Relaxed structures from a DFT study of interstitial H in amorphous In-Ga-Zn oxide (In:Ga:Zn = 2:1:2)

They can include metastable forms and reference structures, such as a clean host or a free molecule. Learned potentials proposed many of the starting structures, and made any amorphous part.

A periodic cell (Ga14HIn28O91Zn28, charge +1), relaxed in r2SCAN:
162
Lattice="12.618 0 0 0 12.618 0 0 0 12.618" pbc="T T T"
Zn 5.705 4.254 0.137
In 1.647 9.41 0.127
Ga 6.801 7.203 0.301
O 4.201 3.078 0.688
O 7.548 3.691 0.739
In 9.38 4.921 0.745
O 11.293 5.928 0.75
In 10.658 8.004 0.699
O 9.477 9.873 0.717
O 2.935 7.893 0.866
O 12.305 12.565 1.004
O 5.556 5.979 1.067
Zn 5.314 1.578 1.198
O 12.337 9.327 1.207
O 6.504 8.704 1.302
O 1.315 5.181 1.432
O 7.129 11.567 1.382
Ga 8.269 0.464 1.492
In 10.934 11.182 1.604
O 1.795 1.971 1.708
Ga 7.86 9.888 1.661
In 4.292 9.312 1.815
Zn 2.682 3.706 1.853
O 2.225 10.479 2.041
O 6.974 1.543 2.246
Zn 12.412 1.562 2.151
Zn 12.235 4.891 2.34
Zn 2.417 6.605 2.338
O 11.372 3.139 2.355
O 9.695 0.048 2.525
O 4.405 0.449 2.491
In 2.255 12.59 2.588
Ga 7.552 3.316 2.674
O 8.818 4.899 2.743
O 10.242 7.677 2.715
Zn 5.946 11.889 2.97
O 3.401 4.928 3.173
Zn 5.324 5.626 3.154
In 0.723 9.452 3.17
O 4.049 7.682 3.282
O 8.481 9.757 3.383
O 5.21 10.158 3.476
O 1.162 7.447 3.629
O 11.501 10.52 3.59
O 0.518 0.52 3.705
Ga 9.682 6.214 3.651
O 6.192 3.92 3.767
O 8.637 2.559 4.145
Zn 10.499 3.318 4.053
O 11.296 5.393 4.055
Zn 8.923 0.591 4.249
Zn 4.455 1.371 4.218
O 6.35 6.83 4.301
In 10.229 8.991 4.344
Ga 5.448 8.495 4.391
O 7.275 12.067 4.518
O 3.106 12.5 4.664
Ga 2.855 4.36 4.847
Zn 2.915 7.499 4.944
O 1.274 10.303 5.006
Ga 7.826 10.371 4.979
In 12.031 12.043 5.047
O 3.24 2.614 5.245
O 1.059 4.472 5.166
In 0.081 6.463 5.247
O 9.212 7.103 5.224
In 7.132 3.209 5.595
O 6.8 9.058 5.644
O 10.165 0.266 5.673
O 5.71 1.59 5.671
In 3.254 10.71 5.721
Zn 2.027 1.013 5.765
Ga 7.464 6.785 5.765
O 4.143 8.783 5.786
O 3.589 5.716 5.872
O 11.58 8.299 5.852
O 10.804 3.307 5.996
O 9.374 10.061 6.007
Zn 6.305 12.446 6.184
O 8.093 4.992 6.333
O 1.569 7.483 6.387
O 0.294 1.161 6.577
In 0.164 3.435 6.737
In 0.621 9.339 6.84
O 4.975 11.203 6.834
Zn 9.978 1.826 6.962
In 10.055 5.145 6.978
Zn 5.12 5.626 7.009
O 11.953 11.114 7.012
In 4.391 2.455 7.169
O 12.123 5.537 7.151
O 6.399 7.038 7.243
Zn 5.526 9.22 7.158
O 8.09 2.186 7.328
Zn 9.581 11.626 7.27
O 5.899 3.911 7.382
Zn 2.578 6.27 7.523
O 3.024 0.868 7.6
In 10.247 8.744 7.58
O 2.23 10.399 7.62
O 7.59 11.986 7.567
Ga 12.299 0.043 7.99
O 2.886 3.666 8.113
Zn 4.397 12.229 8.342
O 10.53 0.464 8.422
O 10.122 6.822 8.372
Ga 7.446 0.99 8.632
O 5.542 1.2 8.697
O 0.138 2.926 8.737
O 9.838 3.922 8.683
In 7.702 4.025 8.661
Ga 12.196 6.564 8.741
O 12.231 8.505 8.654
O 4.225 6.25 8.787
O 9.372 10.051 8.881
O 6.033 9.169 9.005
In 1.894 1.885 9.076
O 1.431 6.322 9.055
Zn 7.512 10.587 9.067
In 6.108 7.054 9.374
O 0.857 12.608 9.419
In 2.186 10.716 9.617
O 7.715 5.835 9.724
In 3.506 4.581 9.916
O 8.231 12.573 9.964
O 7.415 2.479 10.053
O 4.106 11.444 10.062
In 11.305 3.423 10.192
Ga 10.013 0.215 10.316
O 11.688 5.651 10.323
O 3.103 8.869 10.333
Ga 2.159 7.35 10.377
In 9.6 6.289 10.478
In 5.336 2.162 10.591
O 3.16 2.494 10.618
Zn 12.032 9.078 10.555
O 5.374 4.247 10.823
In 5.148 9.638 10.908
O 11.219 1.448 10.965
Zn 9.301 9.972 11.107
O 7.252 10.344 11.127
O 0.768 10.425 11.135
O 10.765 11.345 11.113
O 10.375 8.244 11.194
O 2.708 5.836 11.408
O 5.629 7.54 11.439
O 9.681 4.13 11.478
O 0.718 7.724 11.548
In 0.039 12.476 11.564
Zn 8.396 2.647 11.748
O 0.404 3.529 11.733
Zn 7.186 12.198 11.716
Zn 3.864 12.145 11.949
O 5.503 0.654 12.024
O 2.103 0.217 12.06
In 0.447 5.659 12.125
O 8.601 0.849 12.38
Zn 2.494 2.069 12.445
H 12.594 3.132 12.506
Zn 4.091 6.667 12.493
O 8.55 6.743 12.597
O 4.099 10.322 12.608

A periodic cell (Ga14In28O91Zn28), relaxed in r2SCAN:
161
Lattice="12.618 0 0 0 12.618 0 0 0 12.618" pbc="T T T"
O 8.578 6.763 0.034
Zn 5.808 4.31 0.135
In 1.652 9.372 0.113
Ga 6.833 7.254 0.333
O 4.351 3.161 0.71
O 11.34 5.905 0.75
In 10.666 7.972 0.696
O 9.49 9.863 0.717
O 7.614 3.681 0.757
In 9.42 4.922 0.768
O 2.969 7.91 0.882
O 12.319 12.532 0.927
O 5.61 6.019 1.097
Zn 5.287 1.589 1.221
O 12.345 9.306 1.196
O 6.49 8.753 1.328
O 1.368 5.134 1.429
O 7.122 11.58 1.395
Ga 8.269 0.472 1.486
O 1.834 1.916 1.637
In 10.957 11.168 1.604
Ga 7.876 9.911 1.656
Zn 2.788 3.663 1.762
In 4.261 9.37 1.824
O 2.214 10.494 2.048
Zn 12.42 1.557 2.051
O 6.984 1.546 2.263
Zn 12.269 4.832 2.305
Zn 2.443 6.577 2.341
O 11.377 3.107 2.39
O 9.703 0.041 2.506
O 4.407 0.476 2.557
Ga 7.574 3.318 2.695
O 10.275 7.664 2.72
In 2.271 12.595 2.666
O 8.818 4.909 2.758
Zn 5.945 11.9 2.981
O 3.432 4.891 3.15
Zn 5.342 5.617 3.17
In 0.727 9.41 3.154
O 4.041 7.701 3.293
O 8.491 9.775 3.38
O 5.154 10.192 3.512
O 0.46 0.467 3.599
O 1.167 7.407 3.622
O 11.508 10.491 3.581
Ga 9.705 6.204 3.662
O 6.213 3.916 3.794
Zn 10.539 3.302 4.097
O 11.306 5.355 4.057
Zn 8.913 0.605 4.223
O 8.652 2.571 4.177
Zn 4.458 1.388 4.281
O 6.347 6.832 4.327
In 10.227 8.979 4.348
Ga 5.437 8.494 4.395
O 7.264 12.085 4.524
O 3.083 12.514 4.731
Ga 2.882 4.341 4.821
Zn 2.925 7.463 4.979
O 1.311 10.237 4.979
Ga 7.821 10.383 4.97
In 12.021 12.045 5.01
O 1.088 4.441 5.184
In 0.086 6.415 5.244
O 9.201 7.129 5.196
O 3.233 2.606 5.295
O 10.142 0.249 5.645
In 7.128 3.225 5.632
O 6.769 9.103 5.635
In 3.27 10.674 5.697
O 5.685 1.627 5.751
O 3.651 5.7 5.816
Ga 7.482 6.766 5.777
O 11.586 8.26 5.846
O 4.15 8.759 5.81
Zn 2.075 0.996 5.918
O 10.855 3.272 6.043
O 9.358 10.044 6.006
Zn 6.274 12.46 6.184
O 8.136 4.994 6.337
O 1.575 7.38 6.409
O 0.253 1.069 6.483
In 0.244 3.382 6.779
In 0.644 9.278 6.805
Zn 9.968 1.798 6.944
O 11.924 11.042 6.936
O 4.94 11.234 6.855
In 10.092 5.086 7.034
Zn 5.114 5.704 7.047
O 12.168 5.478 7.18
Zn 5.526 9.228 7.173
Zn 9.522 11.614 7.228
In 4.343 2.556 7.251
O 6.449 7.075 7.266
O 8.099 2.212 7.358
O 5.908 3.967 7.419
Zn 2.497 5.959 7.487
In 10.267 8.75 7.584
O 2.231 10.364 7.587
O 7.56 12.006 7.559
O 2.981 0.973 7.736
Ga 12.239 12.602 7.905
O 2.837 3.904 8.019
O 10.476 0.406 8.375
O 10.162 6.816 8.352
Zn 4.386 12.283 8.355
Ga 7.408 1.014 8.636
O 5.52 1.253 8.736
O 0.141 2.729 8.724
In 7.701 4.045 8.718
Ga 12.224 6.558 8.739
O 12.249 8.506 8.65
O 9.848 3.951 8.775
O 4.253 6.308 8.814
O 9.319 10.009 8.885
O 5.995 9.212 9.028
O 1.447 6.338 9.065
Zn 7.484 10.608 9.082
O 0.749 12.444 9.323
In 1.832 1.708 9.368
In 6.123 7.096 9.412
In 2.143 10.674 9.579
O 7.739 5.878 9.742
In 3.548 4.621 9.918
O 8.162 12.554 9.954
O 7.43 2.478 10.084
O 4.037 11.469 10.051
Ga 9.95 0.193 10.262
In 11.42 3.409 10.268
O 11.708 5.65 10.315
Ga 2.2 7.339 10.374
O 3.09 8.894 10.389
In 9.644 6.24 10.462
O 3.24 2.617 10.574
Zn 12.064 8.994 10.573
In 5.349 2.216 10.671
O 5.455 4.315 10.815
O 11.159 1.411 10.917
In 5.111 9.698 10.943
Zn 9.283 9.929 11.088
O 0.755 10.402 11.149
O 10.696 11.327 11.07
O 10.38 8.218 11.19
O 7.228 10.345 11.162
O 2.786 5.872 11.424
O 9.727 4.132 11.504
O 5.657 7.604 11.474
In 12.552 12.418 11.484
O 1.977 0.497 11.56
O 0.575 3.537 11.561
O 0.744 7.678 11.557
Zn 7.132 12.201 11.735
Zn 8.462 2.645 11.751
Zn 3.704 12.271 11.877
O 5.439 0.642 12.041
In 0.508 5.557 12.098
Zn 1.903 2.313 12.296
O 8.57 0.836 12.369
Zn 4.144 6.679 12.522
O 4.024 10.444 12.616

A periodic cell (Ga14In28O91Zn28), relaxed in HSE06:
161
Lattice="12.618 0 0 0 12.618 0 0 0 12.618" pbc="T T T"
O 8.564 6.759 0.027
In 1.621 9.353 0.118
Zn 5.801 4.307 0.156
Ga 6.825 7.257 0.32
O 4.356 3.156 0.74
O 11.33 5.908 0.744
In 10.672 7.972 0.694
O 9.506 9.87 0.718
O 7.617 3.691 0.773
In 9.4 4.945 0.757
O 2.956 7.921 0.872
O 12.27 12.525 0.903
O 5.598 6.031 1.08
Zn 5.287 1.577 1.233
O 12.349 9.292 1.208
O 6.506 8.755 1.307
O 1.369 5.14 1.424
O 7.134 11.578 1.393
Ga 8.272 0.467 1.487
O 1.846 1.894 1.645
Ga 7.884 9.909 1.649
In 10.956 11.161 1.628
Zn 2.787 3.658 1.781
In 4.25 9.367 1.806
O 2.207 10.501 2.038
Zn 12.435 1.532 2.055
O 6.999 1.548 2.263
Zn 12.263 4.822 2.296
O 11.42 3.088 2.429
Zn 2.43 6.581 2.351
O 9.697 0.027 2.508
O 4.412 0.476 2.588
Ga 7.585 3.316 2.703
O 10.269 7.666 2.706
In 2.291 12.583 2.694
O 8.87 4.881 2.758
Zn 5.952 11.887 2.974
O 3.417 4.885 3.177
Zn 5.332 5.611 3.175
In 0.742 9.409 3.158
O 4.017 7.715 3.285
O 8.508 9.785 3.366
O 5.17 10.173 3.463
O 0.466 0.415 3.59
O 1.155 7.411 3.632
O 11.521 10.475 3.584
Ga 9.717 6.207 3.656
O 6.238 3.928 3.802
Zn 10.524 3.32 4.097
O 11.317 5.37 4.061
Zn 8.898 0.595 4.217
O 8.647 2.562 4.191
Zn 4.46 1.392 4.31
O 6.324 6.845 4.318
In 10.229 8.973 4.337
Ga 5.418 8.504 4.381
O 7.256 12.069 4.532
O 3.076 12.512 4.755
Ga 2.881 4.352 4.854
Zn 2.918 7.476 4.99
O 1.334 10.2 4.98
Ga 7.827 10.37 4.953
In 12.007 12.043 4.999
O 1.096 4.446 5.242
O 9.179 7.154 5.157
O 3.248 2.62 5.316
In 0.082 6.413 5.254
O 10.14 0.231 5.629
In 7.141 3.234 5.642
O 6.753 9.115 5.614
In 3.247 10.683 5.738
O 5.699 1.638 5.77
O 3.658 5.714 5.829
Ga 7.475 6.765 5.751
O 11.572 8.256 5.844
O 4.142 8.786 5.797
Zn 2.087 1.024 5.937
O 9.358 10.031 5.99
O 10.833 3.277 6.058
Zn 6.275 12.458 6.19
O 8.155 5.007 6.28
O 1.559 7.376 6.411
O 0.257 1.093 6.487
In 0.199 3.386 6.789
In 0.631 9.266 6.795
Zn 9.955 1.77 6.912
O 11.953 11.051 6.901
O 4.925 11.246 6.864
In 10.066 5.075 7.062
Zn 5.121 5.7 7.067
O 12.13 5.482 7.179
Zn 5.528 9.235 7.157
Zn 9.518 11.589 7.231
In 4.366 2.567 7.265
O 6.464 7.074 7.254
O 8.109 2.225 7.378
O 5.94 3.969 7.428
Zn 2.501 5.956 7.495
In 10.254 8.729 7.566
O 2.2 10.352 7.6
O 7.557 12.02 7.569
O 2.99 1.001 7.75
Ga 12.26 12.593 7.886
O 2.905 3.924 8.039
O 10.499 0.396 8.345
O 10.139 6.818 8.347
Zn 4.383 12.3 8.365
Ga 7.412 1.023 8.644
O 12.226 8.499 8.637
O 5.524 1.26 8.747
O 0.172 2.778 8.74
Ga 12.219 6.556 8.732
In 7.688 4.037 8.76
O 9.825 3.988 8.815
O 4.279 6.309 8.83
O 9.324 10.013 8.84
O 5.995 9.212 9.02
O 1.439 6.355 9.053
Zn 7.492 10.609 9.079
O 0.76 12.447 9.31
In 1.829 1.709 9.369
In 6.136 7.112 9.395
In 2.142 10.659 9.584
O 7.732 5.883 9.743
In 3.572 4.623 9.929
O 8.191 12.576 9.949
O 4.024 11.457 10.043
O 7.413 2.475 10.103
Ga 9.983 0.184 10.213
In 11.426 3.411 10.286
O 11.702 5.653 10.309
In 9.645 6.226 10.443
Ga 2.192 7.336 10.37
O 3.086 8.887 10.379
O 3.228 2.616 10.573
Zn 12.051 8.99 10.558
In 5.332 2.207 10.677
O 5.45 4.286 10.833
O 11.176 1.402 10.884
In 5.11 9.694 10.931
O 10.718 11.315 11.013
Zn 9.29 9.936 11.092
O 0.763 10.391 11.149
O 7.228 10.362 11.137
O 10.37 8.211 11.196
O 2.787 5.874 11.408
O 9.735 4.129 11.519
O 5.662 7.616 11.457
In 12.55 12.405 11.478
O 1.962 0.49 11.56
O 0.551 3.546 11.59
O 0.738 7.669 11.553
Zn 7.146 12.218 11.726
Zn 8.46 2.646 11.764
Zn 3.699 12.257 11.866
O 5.43 0.645 12.038
In 0.499 5.56 12.106
Zn 1.881 2.301 12.3
O 8.569 0.841 12.381
Zn 4.139 6.705 12.501
O 4.05 10.438 12.607

A periodic cell (Ga14HIn28O91Zn28, charge +1), relaxed in r2SCAN:
162
Lattice="12.618 0 0 0 12.618 0 0 0 12.618" pbc="T T T"
O 8.55 6.775 0.003
Zn 5.719 4.272 0.141
In 1.651 9.38 0.11
Ga 6.797 7.231 0.319
O 4.203 3.083 0.666
O 7.556 3.691 0.73
In 9.367 4.941 0.73
O 11.305 5.913 0.733
In 10.645 7.99 0.693
O 9.478 9.869 0.702
O 2.954 7.899 0.866
O 12.342 12.525 0.937
O 5.564 5.991 1.077
Zn 5.297 1.57 1.202
O 12.338 9.303 1.186
O 6.481 8.736 1.313
O 1.328 5.159 1.418
O 7.119 11.578 1.381
Ga 8.267 0.468 1.472
O 1.834 1.896 1.644
Ga 7.864 9.902 1.646
In 10.953 11.168 1.587
In 4.269 9.346 1.81
Zn 2.676 3.667 1.853
O 2.218 10.482 2.04
Zn 12.431 1.526 2.088
O 6.977 1.55 2.238
Zn 12.234 4.875 2.314
Zn 2.438 6.587 2.336
O 11.412 3.106 2.358
O 9.708 0.049 2.487
O 4.407 0.465 2.539
Ga 7.567 3.32 2.675
O 8.814 4.9 2.725
O 10.258 7.658 2.711
In 2.278 12.566 2.684
Zn 5.946 11.888 2.973
O 3.408 4.892 3.15
In 0.719 9.409 3.147
Zn 5.326 5.625 3.166
O 4.05 7.681 3.277
O 8.488 9.765 3.368
O 5.157 10.179 3.495
O 0.48 0.468 3.634
Ga 9.689 6.195 3.645
O 1.16 7.408 3.613
O 11.5 10.488 3.567
O 6.2 3.914 3.769
O 11.295 5.355 4.049
O 8.657 2.57 4.149
Zn 10.553 3.286 4.07
Zn 8.921 0.6 4.212
Zn 4.458 1.383 4.262
O 6.362 6.83 4.301
In 10.225 8.971 4.341
Ga 5.445 8.489 4.382
O 7.271 12.08 4.509
O 3.093 12.51 4.732
Ga 2.877 4.34 4.833
Zn 2.929 7.465 4.965
O 1.302 10.249 4.971
Ga 7.825 10.378 4.96
In 12.02 12.023 5.009
O 1.086 4.443 5.192
In 0.089 6.416 5.234
O 9.214 7.093 5.206
O 3.227 2.598 5.276
O 10.152 0.247 5.636
In 7.123 3.216 5.603
O 6.783 9.085 5.623
O 5.686 1.618 5.728
In 3.272 10.667 5.691
O 3.658 5.709 5.796
Ga 7.477 6.77 5.766
O 11.585 8.258 5.84
O 4.156 8.756 5.793
Zn 2.063 0.991 5.903
O 10.871 3.278 6.016
O 9.363 10.04 5.997
Zn 6.281 12.455 6.168
O 8.12 4.984 6.346
O 1.579 7.386 6.394
O 0.26 1.098 6.529
In 0.246 3.388 6.8
In 0.646 9.275 6.798
O 4.953 11.219 6.835
Zn 9.977 1.809 6.917
O 11.919 11.039 6.936
In 10.097 5.117 6.968
Zn 5.109 5.696 7.036
In 4.341 2.543 7.222
O 12.165 5.485 7.17
Zn 5.534 9.218 7.158
Zn 9.531 11.618 7.22
O 8.102 2.202 7.316
O 6.442 7.066 7.252
O 5.898 3.957 7.401
Zn 2.494 5.965 7.463
O 7.57 11.996 7.544
In 10.274 8.757 7.581
O 2.225 10.376 7.576
O 2.987 0.963 7.73
Ga 12.235 12.589 7.908
O 2.859 3.916 7.985
Zn 4.396 12.268 8.331
O 10.484 0.428 8.377
O 10.172 6.814 8.353
Ga 7.432 1.008 8.605
In 7.714 4.056 8.648
O 12.254 8.51 8.647
O 5.537 1.236 8.7
O 9.855 3.937 8.693
Ga 12.218 6.56 8.731
O 0.213 2.828 8.792
O 4.251 6.326 8.805
O 9.339 10.022 8.886
O 1.441 6.329 9.044
O 6.017 9.199 9.012
Zn 7.494 10.605 9.066
O 0.74 12.44 9.333
In 1.84 1.665 9.367
In 6.135 7.088 9.394
In 2.155 10.662 9.571
O 7.745 5.864 9.719
In 3.557 4.636 9.875
O 8.18 12.568 9.942
O 7.447 2.498 10.033
O 4.062 11.442 10.023
In 11.325 3.415 10.175
Ga 9.966 0.207 10.27
O 11.72 5.625 10.317
Ga 2.196 7.339 10.341
O 3.098 8.882 10.369
O 3.244 2.63 10.541
In 9.635 6.276 10.453
In 5.385 2.213 10.597
Zn 12.055 9.039 10.558
O 5.428 4.301 10.825
O 11.177 1.44 10.92
In 5.126 9.672 10.921
Zn 9.288 9.948 11.082
O 0.771 10.42 11.148
O 7.231 10.351 11.143
O 10.717 11.346 11.084
O 10.385 8.227 11.182
O 2.727 5.839 11.402
O 2.043 0.484 11.538
O 9.702 4.139 11.474
O 5.633 7.578 11.457
O 0.741 7.709 11.525
In 12.586 12.441 11.496
Zn 8.418 2.658 11.735
O 0.461 3.488 11.743
Zn 7.143 12.206 11.712
Zn 3.758 12.207 11.851
O 5.445 0.666 12.008
In 0.474 5.649 12.108
O 8.566 0.853 12.357
Zn 2.49 2.183 12.386
H -0.001 3.115 12.509
Zn 4.104 6.667 12.49
O 4.039 10.41 12.601

A periodic cell (Ga14HIn28O91Zn28, charge +1), relaxed in HSE06:
162
Lattice="12.618 0 0 0 12.618 0 0 0 12.618" pbc="T T T"
Zn 5.704 4.241 0.143
In 1.536 9.337 0.108
Ga 6.789 7.186 0.272
O 4.213 3.056 0.714
O 7.547 3.678 0.742
In 9.353 4.928 0.711
O 11.27 5.917 0.737
In 10.698 7.998 0.662
O 9.493 9.889 0.721
O 2.918 7.911 0.842
O 12.222 12.566 0.922
O 5.534 5.978 1.036
Zn 5.335 1.551 1.21
O 12.317 9.322 1.232
O 6.531 8.673 1.281
O 1.313 5.167 1.417
O 7.137 11.553 1.378
Ga 8.275 0.438 1.498
Ga 7.855 9.872 1.647
In 10.943 11.178 1.646
O 1.829 1.924 1.722
In 4.264 9.311 1.787
Zn 2.675 3.692 1.865
O 2.214 10.477 1.999
Zn 12.441 1.528 2.117
O 7.001 1.536 2.25
Zn 12.229 4.874 2.328
Zn 2.406 6.602 2.33
O 11.422 3.108 2.388
O 9.692 0.024 2.538
O 4.42 0.447 2.528
In 2.295 12.563 2.637
Ga 7.57 3.309 2.674
O 8.853 4.876 2.716
O 10.22 7.67 2.658
Zn 5.949 11.86 2.959
Zn 5.313 5.603 3.144
O 3.384 4.915 3.194
In 0.754 9.447 3.173
O 4.015 7.694 3.262
O 8.498 9.763 3.35
O 5.216 10.128 3.428
O 0.502 0.429 3.639
Ga 9.692 6.211 3.619
O 1.146 7.44 3.62
O 11.527 10.496 3.591
O 6.216 3.915 3.765
O 11.303 5.407 4.045
Zn 10.507 3.321 4.056
Zn 8.899 0.587 4.244
Zn 4.464 1.385 4.246
O 8.643 2.559 4.155
O 6.312 6.824 4.29
In 10.232 8.973 4.289
Ga 5.427 8.49 4.367
O 7.263 12.047 4.516
O 3.106 12.498 4.698
Ga 2.853 4.373 4.879
Zn 2.903 7.512 4.939
Ga 7.832 10.352 4.94
O 1.323 10.257 4.995
In 12.01 12.05 5.017
O 1.063 4.48 5.212
O 9.187 7.135 5.155
O 3.265 2.635 5.276
In 0.076 6.459 5.251
O 10.165 0.26 5.647
In 7.149 3.218 5.598
O 6.794 9.057 5.605
O 5.729 1.601 5.692
Ga 7.461 6.78 5.723
Zn 2.074 1.035 5.82
O 11.575 8.295 5.81
O 4.145 8.791 5.773
In 3.248 10.703 5.756
O 3.584 5.731 5.89
O 9.389 10.053 5.936
O 10.808 3.315 6.009
Zn 6.309 12.439 6.184
O 8.123 5.004 6.265
O 1.551 7.494 6.376
O 0.315 1.206 6.555
In 0.148 3.458 6.761
In 0.603 9.341 6.818
O 4.97 11.202 6.839
Zn 9.974 1.81 6.928
O 12.01 11.148 6.948
In 10.041 5.122 7.008
Zn 5.131 5.624 7.003
Zn 5.551 9.22 7.134
In 4.422 2.463 7.19
O 12.092 5.561 7.157
O 6.421 7.036 7.218
Zn 9.588 11.595 7.238
O 8.099 2.192 7.34
O 5.935 3.917 7.385
Zn 2.593 6.342 7.541
In 10.211 8.703 7.484
O 3.044 0.89 7.628
O 2.213 10.373 7.632
O 7.594 11.994 7.563
Ga 12.345 0.062 7.942
O 2.933 3.655 8.148
O 10.088 6.829 8.349
O 10.569 0.45 8.362
Zn 4.405 12.232 8.351
Ga 7.46 0.981 8.631
O 12.169 8.554 8.623
O 5.556 1.196 8.705
O 0.155 2.941 8.75
O 9.824 3.914 8.698
In 7.7 3.997 8.7
Ga 12.167 6.609 8.748
O 9.41 10.068 8.748
O 4.249 6.247 8.773
O 1.4 6.394 9.038
O 6.052 9.16 8.996
In 1.909 1.904 9.094
Zn 7.565 10.57 9.057
In 6.126 7.054 9.342
O 0.875 12.612 9.388
In 2.193 10.683 9.621
O 7.72 5.831 9.697
In 3.539 4.591 9.92
O 8.273 12.567 9.95
O 4.104 11.408 10.048
O 7.411 2.453 10.066
Ga 10.07 0.146 10.206
In 11.292 3.408 10.19
O 11.645 5.663 10.303
Ga 2.093 7.358 10.412
O 3.077 8.856 10.378
Zn 11.77 9.424 10.379
In 9.59 6.314 10.46
In 5.333 2.151 10.587
O 3.17 2.499 10.629
O 5.383 4.219 10.825
O 11.23 1.385 10.907
In 5.153 9.617 10.886
O 10.805 11.227 10.952
O 0.766 10.425 11.12
O 7.262 10.356 11.105
O 10.332 8.274 11.185
Zn 9.213 9.967 11.257
O 2.709 5.83 11.377
O 5.638 7.534 11.403
O 9.687 4.087 11.485
In 0.075 12.483 11.534
O 0.679 7.676 11.597
O 0.329 3.547 11.718
Zn 7.19 12.215 11.703
Zn 8.414 2.605 11.758
Zn 3.87 12.104 11.938
O 2.119 0.213 12.021
O 5.499 0.659 12.015
In 0.415 5.645 12.126
O 8.608 0.815 12.396
Zn 2.572 2.024 12.472
H 12.553 3.139 12.498
Zn 4.079 6.693 12.457
O 8.526 6.711 12.537
O 4.253 10.338 12.613

A periodic cell (Ga14HIn28O91Zn28, charge +1), relaxed in r2SCAN:
162
Lattice="12.618 0 0 0 12.618 0 0 0 12.618" pbc="T T T"
O 8.572 6.743 0.012
In 1.648 9.383 0.154
Ga 6.838 7.265 0.317
Zn 5.809 4.264 0.395
O 4.337 3.105 0.693
In 10.642 7.966 0.691
O 9.484 9.861 0.71
O 7.642 3.663 0.769
In 9.431 4.918 0.767
O 11.341 5.901 0.772
O 2.985 7.903 0.863
O 12.338 12.518 0.916
O 5.613 6.052 1.115
Zn 5.295 1.542 1.223
O 12.33 9.302 1.201
O 6.491 8.776 1.287
O 1.367 5.107 1.425
O 7.133 11.596 1.387
Ga 8.28 0.487 1.476
In 10.96 11.155 1.605
O 1.804 1.905 1.724
Ga 7.876 9.923 1.659
Zn 2.803 3.641 1.762
In 4.28 9.361 1.811
Zn 12.348 1.498 2.125
O 2.212 10.471 2.071
O 6.994 1.548 2.276
Zn 12.28 4.808 2.326
Zn 2.457 6.564 2.315
O 11.37 3.092 2.411
O 9.726 0.059 2.484
O 4.4 0.456 2.562
Ga 7.615 3.312 2.716
O 10.258 7.659 2.721
In 2.265 12.566 2.696
O 8.818 4.909 2.75
Zn 5.96 11.902 2.984
O 3.447 4.885 3.125
Zn 5.338 5.654 3.208
In 0.704 9.405 3.166
O 4.088 7.687 3.273
O 8.477 9.763 3.386
O 5.179 10.187 3.49
O 0.437 0.407 3.602
O 1.192 7.41 3.605
O 11.483 10.472 3.585
Ga 9.714 6.189 3.654
O 6.233 3.931 3.784
O 11.314 5.349 4.064
Zn 8.934 0.599 4.212
O 8.684 2.573 4.199
Zn 10.595 3.29 4.151
Zn 4.443 1.381 4.28
O 6.384 6.845 4.341
Ga 5.459 8.507 4.397
In 10.212 8.96 4.358
O 7.277 12.094 4.524
O 3.07 12.515 4.741
Ga 2.889 4.353 4.805
Zn 2.936 7.484 4.931
O 1.264 10.266 4.989
Ga 7.825 10.392 4.978
In 12.03 11.998 5.039
O 1.097 4.47 5.159
In 0.102 6.423 5.228
O 9.232 7.065 5.227
O 3.217 2.607 5.275
O 10.152 0.234 5.64
In 7.107 3.192 5.609
O 3.687 5.739 5.748
O 6.764 9.125 5.654
In 3.24 10.676 5.7
O 5.662 1.619 5.753
Ga 7.507 6.74 5.792
O 4.146 8.778 5.79
Zn 2.057 0.995 5.928
O 11.579 8.242 5.855
O 9.355 10.024 6.014
O 10.956 3.283 6.082
Zn 6.263 12.457 6.173
O 8.142 4.949 6.401
O 1.587 7.417 6.378
O 0.245 1.026 6.493
In 0.619 9.277 6.812
Zn 10.033 1.796 6.913
In 0.394 3.441 6.86
O 4.912 11.258 6.851
In 10.155 5.104 6.991
Zn 5.126 5.698 7.001
O 11.881 11.007 6.977
O 12.216 5.511 7.205
Zn 5.505 9.296 7.156
Zn 9.531 11.613 7.218
O 8.138 2.201 7.33
In 4.285 2.566 7.252
O 6.477 7.052 7.27
O 5.867 3.943 7.391
Zn 2.502 6.035 7.415
O 7.563 11.993 7.543
In 10.258 8.745 7.605
O 2.215 10.354 7.579
O 2.952 0.989 7.754
O 2.672 3.981 7.825
Ga 12.236 12.586 7.915
O 10.476 0.412 8.375
O 10.105 6.806 8.359
Zn 4.37 12.304 8.358
Ga 7.407 1.016 8.589
In 7.762 4.049 8.558
O 5.539 1.245 8.707
O 12.253 8.48 8.673
O 0.171 2.684 8.762
O 9.876 4.016 8.777
O 4.291 6.237 8.785
Ga 12.253 6.555 8.771
O 9.299 9.995 8.906
O 5.965 9.244 9.01
O 1.5 6.325 9.085
Zn 7.472 10.629 9.068
O 0.729 12.378 9.341
In 6.115 7.156 9.367
In 1.823 1.62 9.462
In 2.136 10.631 9.571
In 3.325 4.671 9.793
O 7.591 5.755 9.833
O 8.153 0.008 9.945
O 7.379 2.596 10.058
O 3.995 11.493 10.053
In 11.421 3.404 10.249
Ga 9.947 0.209 10.253
O 3.39 2.686 10.291
O 11.715 5.65 10.325
In 9.602 6.185 10.429
Ga 2.189 7.36 10.419
O 3.119 8.882 10.354
In 5.372 2.227 10.642
H 6.25 4.813 10.636
Zn 12.048 8.988 10.597
O 11.167 1.413 10.925
O 5.43 4.414 11.003
In 5.104 9.723 10.951
Zn 9.277 9.914 11.068
O 7.209 10.377 11.129
O 10.675 11.33 11.061
O 10.363 8.194 11.182
O 0.767 10.391 11.17
O 2.783 5.865 11.424
O 5.664 7.612 11.45
O 1.965 0.626 11.516
O 0.597 3.564 11.521
O 9.736 4.134 11.497
In 12.528 12.383 11.47
O 0.737 7.687 11.579
Zn 8.45 2.662 11.716
Zn 7.134 12.222 11.724
Zn 3.686 12.305 11.862
O 5.432 0.66 12.019
In 0.489 5.574 12.122
O 8.557 0.865 12.356
Zn 1.586 2.276 12.473
Zn 4.165 6.664 12.496
O 3.983 10.469 12.611
